Relaxed structures: P63mc GaN(11-20) on Cmcm Ta3N5(110)

2 cells of GaN(11-20) on 1 of Ta3N5(110), with [1-100] along [1-10]; the film is strained by −0.7% and −0.9% in the plane and +0.6% along its normal. The learned potential PET-MAD placed the film on the substrate, for up to three pairs of terminations. DFT then relaxed up to 6 Å on each side of the interface, with the rest of the substrate held and the rest of the film rigid, and the same atoms of each slab alone.

The strained slab of P63mc GaN(11-20) alone (48 Ga and 48 N atoms), relaxed in r2SCAN+rVV10:
96
Lattice="5.4743 0 0 0 10.272 0 0 0 30.72" pbc="T T F"
N 0.282 0.052 6.557
N 3.881 2.62 6.557
N 0.281 5.188 6.557
N 3.881 7.756 6.557
Ga 0.081 1.859 6.772
Ga 4.082 4.427 6.772
Ga 0.081 6.995 6.772
Ga 4.082 9.563 6.772
Ga 2.981 1.983 8.121
Ga 1.182 4.551 8.121
Ga 2.981 7.119 8.121
Ga 1.182 9.687 8.121
N 2.998 0.045 8.162
N 1.165 2.613 8.162
N 2.998 5.181 8.162
N 1.165 7.749 8.162
N 0.271 0.035 9.76
Ga 0.252 1.978 9.78
N 3.891 2.603 9.761
Ga 3.911 4.545 9.779
N 0.271 5.171 9.76
Ga 0.252 7.114 9.78
N 3.891 7.739 9.761
Ga 3.911 9.681 9.779
N 2.998 0.041 11.362
Ga 2.996 1.982 11.357
N 1.165 2.609 11.362
Ga 1.166 4.55 11.356
N 2.998 5.177 11.362
Ga 2.996 7.118 11.357
N 1.165 7.745 11.362
Ga 1.166 9.686 11.356
N 0.263 0.039 12.955
Ga 0.259 1.982 12.956
N 3.9 2.607 12.956
Ga 3.903 4.55 12.955
N 0.263 5.175 12.955
Ga 0.259 7.118 12.956
N 3.9 7.743 12.956
Ga 3.903 9.686 12.955
N 3 0.039 14.556
Ga 2.996 1.982 14.557
N 1.162 2.607 14.557
Ga 1.166 4.55 14.556
N 3 5.175 14.556
Ga 2.996 7.118 14.557
N 1.162 7.743 14.557
Ga 1.166 9.686 14.556
N 0.263 0.039 16.157
Ga 0.259 1.982 16.158
N 3.9 2.607 16.158
Ga 3.903 4.55 16.157
N 0.263 5.175 16.157
Ga 0.259 7.118 16.158
N 3.9 7.743 16.158
Ga 3.903 9.686 16.157
N 3 0.039 17.758
Ga 2.996 1.982 17.759
N 1.162 2.607 17.759
Ga 1.166 4.55 17.758
N 3 5.175 17.758
Ga 2.996 7.118 17.759
N 1.162 7.743 17.759
Ga 1.166 9.686 17.758
N 0.263 0.039 19.359
Ga 0.259 1.982 19.36
N 3.9 2.607 19.36
Ga 3.903 4.55 19.359
N 0.263 5.175 19.359
Ga 0.259 7.118 19.36
N 3.9 7.743 19.36
Ga 3.903 9.686 19.359
Ga 2.989 1.975 20.936
Ga 1.174 4.543 20.935
Ga 2.989 7.111 20.936
Ga 1.174 9.679 20.935
N 3.01 0.031 20.963
N 1.153 2.599 20.962
N 3.01 5.167 20.963
N 1.153 7.735 20.962
N 0.265 0.042 22.556
Ga 0.239 1.98 22.596
N 3.897 2.61 22.557
Ga 3.923 4.548 22.597
N 0.265 5.178 22.556
Ga 0.239 7.116 22.596
N 3.897 7.746 22.557
Ga 3.923 9.684 22.597
Ga 2.808 1.855 23.934
Ga 1.354 4.422 23.935
Ga 2.808 6.99 23.934
Ga 1.354 9.558 23.935
N 3.024 0.05 24.166
N 1.138 2.618 24.165
N 3.024 5.186 24.166
N 1.138 7.754 24.165
